Relaxed structures from a DFT study of interstitial Cu at the intrinsic stacking fault on (111) in Ge (Fd-3m)

They can include metastable forms, forms that only their symmetry keeps from distorting, and reference structures, such as a clean host or a free molecule. Many lattices were held, and may come from another functional. Learned potentials proposed many of the starting structures, and made any amorphous part.

A periodic cell with the fault and a point defect at one site (1 Cu and 192 Ge atoms, charge +1), relaxed in r2SCAN:
193
Lattice="12.0491 -6.9566 0 0 13.9131 0 0 0 26.2725" pbc="T T T"
Ge 6.023 -3.478 2.435
Ge 10.04 -3.478 2.436
Ge 0 0 2.435
Ge 4.015 0 2.437
Ge 8.031 0 2.436
Ge 2.007 3.478 2.437
Ge 6.024 3.478 2.436
Ge 10.04 3.478 2.436
Ge -0.001 6.956 2.435
Ge 4.015 6.956 2.436
Ge 8.032 6.956 2.436
Ge 2.008 10.435 2.436
Ge 8.032 -4.637 3.248
Ge 10.04 -1.158 3.25
Ge 10.042 5.798 3.25
Ge 0 9.276 3.248
Ge 4.016 9.275 3.25
Ge 2.008 -1.159 3.252
Ge 6.024 -1.159 3.252
Ge 0 2.319 3.252
Ge 4.016 2.319 3.252
Ge 8.032 2.319 3.252
Ge 2.008 5.797 3.252
Ge 6.024 5.797 3.252
Ge 8.032 -4.638 5.705
Ge 12.047 -4.638 5.711
Ge 6.024 -1.161 5.711
Ge 10.037 -1.158 5.708
Ge 4.015 2.319 5.71
Ge 8.032 2.319 5.711
Ge 2.006 5.797 5.711
Ge 6.024 5.797 5.711
Ge 10.043 5.798 5.708
Ge -0.001 9.275 5.705
Ge 4.015 9.272 5.708
Ge 2.007 12.753 5.711
Ge 10.038 -5.796 6.524
Ge 8.032 -2.321 6.524
Ge 12.045 -2.317 6.52
Ge 2.008 1.16 6.526
Ge 6.023 1.16 6.526
Ge 10.043 1.161 6.524
Ge 4.016 4.637 6.526
Ge 8.036 4.64 6.52
Ge 2.006 8.117 6.524
Ge 6.026 8.117 6.524
Ge 0 11.592 6.525
Ge 4.016 11.59 6.52
Ge 10.034 -5.794 8.981
Ge 8.03 -2.326 8.98
Ge 12.036 -2.313 8.975
Ge 2.007 1.159 8.985
Ge 6.022 1.159 8.985
Ge 10.044 1.162 8.98
Ge 4.015 4.636 8.985
Ge 8.043 4.643 8.975
Ge 2 8.117 8.981
Ge 6.029 8.118 8.981
Ge -0.001 11.587 8.981
Ge 4.015 11.58 8.975
Ge 10.039 -3.478 9.81
Ge 4.016 -0.014 9.79
Ge 8.036 -0.003 9.783
Ge 12.047 -0.001 9.809
Ge 1.995 3.485 9.79
Ge 6.036 3.485 9.789
Ge 10.04 3.478 9.81
Ge 4.016 6.961 9.783
Ge 8.033 6.956 9.81
Ge 12.044 6.954 9.784
Ge 2.008 10.433 9.81
Ge 6.023 10.434 9.809
Ge 6.031 -3.48 12.285
Ge 10.033 -3.483 12.286
Ge 4.019 -0.094 12.265
Ge 8.084 -0.028 12.251
Ge 1.927 3.528 12.264
Ge 6.107 3.526 12.264
Ge 10.048 3.475 12.286
Ge 12.003 6.93 12.252
Ge 0.001 6.963 12.285
Ge 4.018 7.015 12.251
Ge 8.033 6.964 12.286
Ge 2.001 10.43 12.286
Cu 4.022 2.323 12.702
Ge 10.034 -5.794 13.128
Ge 8.031 -2.326 13.128
Ge 1.93 1.115 13.149
Ge 6.106 1.11 13.149
Ge 10.048 1.163 13.128
Ge 4.014 4.734 13.149
Ge 2.001 8.118 13.128
Ge 6.031 8.12 13.128
Ge -0.001 11.587 13.128
Ge 11.997 -2.292 13.163
Ge 8.08 4.665 13.163
Ge 4.014 11.537 13.162
Ge 8.033 -2.319 15.604
Ge 12.044 -2.317 15.631
Ge 1.996 1.153 15.623
Ge 6.036 1.152 15.624
Ge 10.041 1.158 15.604
Ge 8.036 4.639 15.631
Ge 12.048 4.637 15.604
Ge 4.015 4.651 15.624
Ge 2.008 8.116 15.604
Ge 6.023 8.116 15.604
Ge 10.04 8.115 15.604
Ge 4.015 11.589 15.63
Ge 6.03 -3.481 16.433
Ge 10.035 -3.483 16.433
Ge 4.016 0 16.429
Ge 8.044 -0.007 16.439
Ge 2.009 3.478 16.429
Ge 6.024 3.478 16.429
Ge 10.046 3.474 16.433
Ge 12.038 6.95 16.438
Ge 0.001 6.963 16.433
Ge 4.016 6.97 16.439
Ge 8.032 6.963 16.434
Ge 2.002 10.432 16.433
Ge 6.025 -3.48 18.889
Ge 10.037 -3.48 18.89
Ge 4.015 0 18.888
Ge 8.035 -0.003 18.894
Ge 2.007 3.477 18.888
Ge 6.022 3.477 18.888
Ge 10.042 3.476 18.89
Ge -0.001 6.958 18.889
Ge 4.015 6.96 18.894
Ge 8.031 6.958 18.89
Ge 12.045 6.954 18.893
Ge 2.005 10.433 18.89
Ge 8.032 -4.638 19.709
Ge 12.047 -4.638 19.703
Ge 6.024 -1.161 19.703
Ge 10.043 -1.162 19.706
Ge 4.015 2.318 19.704
Ge 8.033 2.318 19.703
Ge 2.007 5.798 19.703
Ge 6.024 5.797 19.703
Ge 10.038 5.795 19.706
Ge -0.001 9.275 19.709
Ge 4.016 9.278 19.706
Ge 2.007 12.753 19.703
Ge 8.032 -4.638 22.166
Ge 2.007 -1.159 22.162
Ge 6.023 -1.159 22.162
Ge 10.041 -1.16 22.164
Ge -0.001 2.319 22.162
Ge 4.015 2.319 22.163
Ge 8.031 2.319 22.162
Ge 2.007 5.797 22.162
Ge 6.024 5.797 22.162
Ge 10.039 5.796 22.164
Ge -0.001 9.275 22.166
Ge 4.015 9.276 22.164
Ge 10.041 -5.797 22.978
Ge 4.016 -2.318 22.978
Ge 8.032 -2.318 22.978
Ge 2.008 1.16 22.977
Ge 6.024 1.16 22.977
Ge 10.04 1.159 22.978
Ge 0 4.637 22.978
Ge 4.016 4.638 22.978
Ge 8.032 4.637 22.978
Ge 2.008 8.116 22.978
Ge 6.024 8.116 22.978
Ge 0 11.595 22.978
Ge 10.041 -5.797 25.436
Ge 4.016 -2.318 25.436
Ge 8.032 -2.318 25.436
Ge 2.008 1.16 25.435
Ge 6.024 1.16 25.436
Ge 10.04 1.16 25.436
Ge 0 4.638 25.436
Ge 4.016 4.638 25.436
Ge 8.032 4.638 25.436
Ge 2.008 8.116 25.436
Ge 6.024 8.116 25.436
Ge -0.001 11.595 25.436
Ge 6.024 -3.477 26.25
Ge 10.041 -3.478 26.251
Ge 0 0.001 26.25
Ge 4.016 0.001 26.251
Ge 8.032 0.001 26.251
Ge 2.008 3.479 26.251
Ge 6.024 3.479 26.251
Ge 10.04 3.479 26.251
Ge 0 6.957 26.25
Ge 4.016 6.957 26.251
Ge 8.033 6.957 26.251
Ge 2.008 10.436 26.251

A periodic cell with the fault and a point defect at one site (1 Cu and 192 Ge atoms, charge +1), relaxed in r2SCAN:
193
Lattice="12.0491 -6.9566 0 0 13.9131 0 0 0 26.2725" pbc="T T T"
Ge 10.037 -3.478 2.43
Ge -0.001 0 2.426
Ge 4.015 0 2.435
Ge 8.031 0 2.426
Ge 12.046 0.002 2.429
Ge 2.007 3.478 2.435
Ge 6.024 3.478 2.434
Ge 10.043 3.479 2.43
Ge 4.015 6.956 2.426
Ge 8.034 6.958 2.43
Ge 2.007 10.432 2.43
Ge 6.024 10.432 2.429
Ge 12.046 -4.638 3.242
Ge 6.026 -1.162 3.241
Ge 10.038 -1.158 3.244
Ge 8.035 2.319 3.242
Ge 2.006 5.8 3.241
Ge 6.025 5.8 3.242
Ge 10.043 5.799 3.244
Ge 4.016 9.273 3.244
Ge 2.006 12.752 3.242
Ge 8.032 -4.637 3.25
Ge 4.017 2.319 3.257
Ge 0 9.276 3.251
Ge 8.032 -4.638 5.711
Ge 12.039 -4.641 5.698
Ge 6.03 -1.167 5.698
Ge 10.035 -1.157 5.702
Ge 4.016 2.319 5.723
Ge 8.041 2.316 5.699
Ge 2.005 5.806 5.698
Ge 6.026 5.806 5.699
Ge 10.045 5.8 5.702
Ge -0.001 9.275 5.711
Ge 4.015 9.269 5.702
Ge 2.001 12.747 5.699
Ge 8.035 -2.319 6.53
Ge 12.047 -2.318 6.501
Ge 1.996 1.153 6.511
Ge 6.036 1.152 6.511
Ge 10.043 1.157 6.53
Ge 8.034 4.638 6.501
Ge 12.046 4.637 6.53
Ge 4.016 4.652 6.511
Ge 2.009 8.119 6.53
Ge 6.024 8.119 6.53
Ge 10.038 8.114 6.53
Ge 4.016 11.593 6.501
Ge 10.035 -5.794 8.987
Ge 8.03 -2.326 8.987
Ge 11.996 -2.291 8.952
Ge 1.928 1.114 8.97
Ge 6.106 1.109 8.969
Ge 10.047 1.163 8.988
Ge 4.013 4.734 8.97
Ge 8.081 4.666 8.951
Ge 2 8.117 8.987
Ge 6.031 8.119 8.987
Ge 4.013 11.535 8.952
Ge 0 11.587 8.988
Cu 4.022 2.323 9.42
Ge 6.03 -3.481 9.825
Ge 10.032 -3.483 9.825
Ge 4.017 -0.095 9.846
Ge 1.925 3.526 9.846
Ge 6.107 3.526 9.847
Ge 10.047 3.474 9.826
Ge 0 6.963 9.825
Ge 8.032 6.964 9.825
Ge 2 10.429 9.825
Ge 8.083 -0.028 9.863
Ge 12.002 6.929 9.862
Ge 4.017 7.014 9.863
Ge 6.024 -3.478 12.301
Ge 10.041 -3.478 12.301
Ge 4.017 -0.013 12.32
Ge 8.038 -0.003 12.329
Ge 1.996 3.485 12.32
Ge 6.037 3.486 12.321
Ge 10.041 3.479 12.302
Ge 0 6.956 12.302
Ge 4.016 6.962 12.329
Ge 8.033 6.956 12.302
Ge 12.044 6.953 12.329
Ge 2.009 10.434 12.301
Ge 10.034 -5.794 13.134
Ge 8.031 -2.327 13.135
Ge 12.036 -2.313 13.14
Ge 2.007 1.159 13.129
Ge 6.023 1.159 13.129
Ge 10.046 1.162 13.135
Ge 4.015 4.637 13.129
Ge 8.044 4.644 13.141
Ge 2 8.118 13.135
Ge 6.03 8.119 13.135
Ge 0 11.586 13.135
Ge 4.015 11.581 13.14
Ge 10.039 -5.796 15.61
Ge 8.032 -2.321 15.61
Ge 12.045 -2.317 15.614
Ge 2.008 1.159 15.607
Ge 6.024 1.16 15.607
Ge 10.043 1.161 15.61
Ge 4.016 4.637 15.606
Ge 8.036 4.64 15.615
Ge 2.006 8.117 15.61
Ge 6.027 8.117 15.61
Ge 0 11.592 15.61
Ge 4.016 11.59 15.614
Ge 6.026 -3.479 16.432
Ge 10.04 -3.479 16.432
Ge 0 0 16.425
Ge 4.017 -0.001 16.426
Ge 8.034 0 16.425
Ge 2.008 3.479 16.425
Ge 6.026 3.48 16.426
Ge 10.043 3.478 16.432
Ge 0 6.958 16.432
Ge 4.017 6.958 16.425
Ge 8.034 6.958 16.432
Ge 2.008 10.434 16.432
Ge 6.024 -3.479 18.887
Ge 10.04 -3.479 18.887
Ge -0.001 0 18.882
Ge 4.016 0 18.882
Ge 8.032 0 18.882
Ge 2.007 3.478 18.882
Ge 6.024 3.478 18.882
Ge 10.041 3.478 18.887
Ge -0.001 6.957 18.887
Ge 4.015 6.956 18.882
Ge 8.032 6.957 18.887
Ge 2.007 10.434 18.887
Ge 8.032 -4.638 19.701
Ge 2.008 -1.159 19.699
Ge 6.024 -1.159 19.698
Ge 10.04 -1.159 19.699
Ge 0 2.319 19.699
Ge 4.016 2.319 19.697
Ge 8.032 2.319 19.699
Ge 2.008 5.797 19.698
Ge 6.024 5.797 19.698
Ge 10.041 5.797 19.7
Ge 0 9.275 19.701
Ge 4.016 9.275 19.699
Ge 8.032 -4.638 22.158
Ge 2.008 -1.159 22.157
Ge 6.023 -1.159 22.157
Ge 10.04 -1.159 22.158
Ge 0 2.319 22.157
Ge 4.015 2.319 22.155
Ge 8.031 2.319 22.157
Ge 2.008 5.796 22.157
Ge 6.023 5.796 22.157
Ge 10.04 5.797 22.158
Ge -0.001 9.275 22.158
Ge 4.016 9.275 22.158
Ge 10.041 -5.796 22.972
Ge 4.016 -2.319 22.973
Ge 8.032 -2.319 22.972
Ge 2.008 1.16 22.972
Ge 6.023 1.16 22.972
Ge 10.04 1.16 22.972
Ge 0 4.638 22.973
Ge 4.016 4.637 22.972
Ge 8.032 4.638 22.973
Ge 2.008 8.115 22.972
Ge 6.024 8.116 22.971
Ge 0 11.594 22.972
Ge 10.041 -5.796 25.429
Ge 4.016 -2.319 25.432
Ge 8.031 -2.319 25.429
Ge 2.008 1.16 25.43
Ge 6.023 1.16 25.43
Ge 10.04 1.16 25.429
Ge 0 4.637 25.432
Ge 4.016 4.636 25.43
Ge 8.032 4.637 25.432
Ge 2.007 8.115 25.429
Ge 6.024 8.115 25.429
Ge 0 11.594 25.429
Ge 6.025 -3.479 26.244
Ge 10.04 -3.478 26.245
Ge 0 0.001 26.242
Ge 4.016 0.001 26.248
Ge 8.032 0 26.242
Ge 2.009 3.478 26.248
Ge 6.024 3.478 26.248
Ge 10.042 3.479 26.245
Ge -0.001 6.958 26.244
Ge 4.016 6.956 26.242
Ge 8.033 6.958 26.244
Ge 2.008 10.434 26.245

A periodic cell with the fault and a point defect at one site (1 Cu and 192 Ge atoms, charge +1), relaxed in r2SCAN:
193
Lattice="12.0491 -6.9566 0 0 13.9131 0 0 0 26.2725" pbc="T T T"
Ge 6.021 -3.477 2.428
Ge 10.033 -3.476 2.427
Ge 4.017 -0.01 2.425
Ge 8.035 -0.002 2.432
Ge 12.042 0.005 2.426
Ge 1.98 3.494 2.419
Ge 6.033 3.482 2.424
Ge 10.038 3.48 2.429
Ge 4.017 6.959 2.431
Ge 8.036 6.961 2.427
Ge 12.046 6.954 2.431
Ge 2.005 10.429 2.427
Ge 8.028 -4.635 3.249
Ge 12.036 -4.639 3.243
Ge 3.998 2.329 3.182
Ge 12.044 2.321 3.249
Ge 2.003 5.809 3.242
Ge 6.029 5.8 3.241
Ge 4.016 9.277 3.25
Ge 2.008 12.748 3.241
Ge 6.029 -1.16 3.25
Ge 10.044 -1.161 3.253
Ge 8.035 2.316 3.25
Ge 10.039 5.797 3.25
Ge 4.061 2.293 5.632
Ge 8.03 -4.634 5.707
Ge 12.028 -4.641 5.701
Ge 6.04 -1.169 5.708
Ge 10.051 -1.165 5.714
Ge 8.048 2.309 5.708
Ge 12.045 2.318 5.707
Ge 2 5.815 5.7
Ge 6.098 5.811 5.699
Ge 10.052 5.798 5.709
Ge 4.021 9.265 5.708
Ge 2.033 12.682 5.7
Ge 4.049 -2.338 6.546
Ge 8.045 -2.321 6.538
Ge 1.963 1.088 6.484
Ge 6.046 1.147 6.531
Ge 10.05 1.151 6.538
Ge 0.013 4.63 6.541
Ge 8.066 4.619 6.547
Ge 4.056 4.712 6.484
Ge 2.005 8.128 6.531
Ge 6.03 8.121 6.538
Ge 10.028 8.113 6.531
Ge -0.001 11.587 6.538
Cu 3.018 2.895 7.774
Ge 8.02 -2.309 8.994
Ge 12.023 -2.306 9.001
Ge 1.962 1.084 9.047
Ge 6.005 1.169 8.991
Ge 10.025 1.162 8.994
Ge 8.043 4.64 9.002
Ge 12.042 4.632 8.994
Ge 4.058 4.713 9.046
Ge 1.972 8.135 8.986
Ge 6.023 8.123 8.994
Ge 10.005 8.135 8.986
Ge 4.018 11.582 9.001
Ge 6.026 -3.477 9.828
Ge 10.022 -3.468 9.828
Ge 4.019 -0.017 9.837
Ge 8.018 0.008 9.821
Ge 12.03 0.01 9.828
Ge 6.041 3.484 9.836
Ge 10.041 3.475 9.828
Ge 11.972 6.942 9.838
Ge 3.99 7.03 9.838
Ge 8.02 6.956 9.828
Ge 2.002 10.445 9.828
Ge 1.958 3.506 9.905
Ge 6.03 -3.48 12.302
Ge 10.039 -3.479 12.302
Ge 4.025 -0.008 12.311
Ge 8.031 0.001 12.298
Ge 6.037 3.475 12.311
Ge 10.045 3.475 12.303
Ge 0 6.959 12.302
Ge 4.013 6.965 12.313
Ge 8.032 6.955 12.303
Ge 12.04 6.956 12.313
Ge 2.01 10.437 12.303
Ge 2.025 3.469 12.37
Ge 8.033 -2.317 13.128
Ge 12.042 -2.316 13.129
Ge 2.011 1.136 13.138
Ge 6.027 1.157 13.134
Ge 10.038 1.156 13.128
Ge 4.037 4.645 13.138
Ge 8.041 4.637 13.132
Ge 2.002 8.119 13.133
Ge 6.027 8.117 13.131
Ge 10.034 8.118 13.134
Ge 0 11.59 13.131
Ge 4.02 11.586 13.132
Ge 10.039 -5.796 15.608
Ge 8.033 -2.317 15.604
Ge 2.008 1.154 15.613
Ge 6.024 1.16 15.609
Ge 10.04 1.158 15.603
Ge 0 4.637 15.607
Ge 4.022 4.641 15.613
Ge 8.036 4.638 15.607
Ge 2.006 8.117 15.608
Ge 6.025 8.116 15.606
Ge 0 11.594 15.606
Ge 4.018 11.592 15.607
Ge 6.027 -3.478 16.425
Ge 10.041 -3.477 16.425
Ge 4.019 -0.003 16.428
Ge 8.033 0 16.425
Ge 2.011 3.478 16.423
Ge 6.029 3.479 16.428
Ge 10.043 3.477 16.425
Ge -0.001 6.957 16.425
Ge 4.017 6.961 16.427
Ge 8.033 6.957 16.427
Ge 12.047 6.955 16.427
Ge 2.009 10.436 16.426
Ge 6.026 -3.479 18.881
Ge 10.041 -3.478 18.881
Ge -0.001 -0.001 18.882
Ge 4.017 -0.001 18.883
Ge 8.032 0 18.881
Ge 2.009 3.477 18.88
Ge 6.026 3.478 18.884
Ge 10.042 3.477 18.881
Ge -0.001 6.956 18.881
Ge 4.016 6.957 18.882
Ge 8.033 6.956 18.882
Ge 2.008 10.435 18.882
Ge 8.034 -4.638 19.697
Ge 2.008 -1.16 19.697
Ge 6.026 -1.16 19.696
Ge 10.04 -1.159 19.696
Ge 0 2.319 19.695
Ge 4.018 2.318 19.697
Ge 8.034 2.318 19.696
Ge 2.008 5.797 19.695
Ge 6.025 5.798 19.697
Ge 10.041 5.796 19.696
Ge 0.001 9.275 19.696
Ge 4.017 9.276 19.696
Ge 8.033 -4.638 22.155
Ge 2.008 -1.16 22.155
Ge 6.024 -1.16 22.154
Ge 10.039 -1.159 22.153
Ge 0 2.319 22.153
Ge 4.017 2.318 22.155
Ge 8.033 2.319 22.154
Ge 2.008 5.796 22.153
Ge 6.024 5.797 22.155
Ge 10.041 5.797 22.154
Ge 0 9.275 22.155
Ge 4.016 9.275 22.154
Ge 10.042 -5.797 22.969
Ge 4.016 -2.32 22.968
Ge 8.032 -2.319 22.97
Ge 12.047 -2.318 22.966
Ge 2.008 1.159 22.97
Ge 6.026 1.159 22.97
Ge 10.041 1.16 22.969
Ge 4.017 4.638 22.97
Ge 8.033 4.638 22.968
Ge 2.009 8.115 22.969
Ge 6.025 8.116 22.97
Ge 0 11.594 22.97
Ge 10.042 -5.797 25.427
Ge 8.031 -2.319 25.427
Ge 12.044 -2.316 25.423
Ge 2.007 1.159 25.428
Ge 6.027 1.158 25.428
Ge 10.04 1.16 25.427
Ge 4.016 4.638 25.428
Ge 8.034 4.639 25.425
Ge 2.008 8.114 25.427
Ge 6.025 8.116 25.428
Ge -0.001 11.593 25.428
Ge 4.015 11.592 25.425
Ge 6.024 -3.478 26.243
Ge 10.039 -3.478 26.242
Ge 0.001 -0.002 26.244
Ge 4.017 -0.002 26.239
Ge 8.035 -0.001 26.246
Ge 12.048 0.001 26.241
Ge 2.003 3.481 26.235
Ge 6.027 3.478 26.238
Ge 10.04 3.479 26.244
Ge 4.018 6.956 26.245
Ge 8.034 6.958 26.242
Ge 2.008 10.433 26.242
